Relaxed crystal structures

EuF3 (P63/m), relaxed in r2SCAN:
{"group": "P6_3/m", "cell": {"a": 5.996, "c": 3.689}, "sites": [["Eu", "2c", "1/3", "2/3", 0.25], ["F", "6h", 0.4071, 0.3213, 0.25]]}

SrZrF6 (R-3m), relaxed in r2SCAN:
{"group": "R-3m", "cell": {"a": 7.284, "c": 7.404}, "sites": [["Sr", "3a", 0, 0, 0], ["Zr", "3b", 0, 0, 0.5], ["F", "18h", 0.8756, 0.1244, 0.3305]]}

SrZnF4 (I41/amd), relaxed in r2SCAN:
{"group": "I4_1/amd", "origin": 2, "cell": {"a": 7.559, "c": 6.987}, "sites": [["Sr", "4a", 0, 0.75, 0.125], ["Zn", "4b", 0, 0.25, 0.375], ["F", "16h", 0, 0.0689, 0.1866]]}
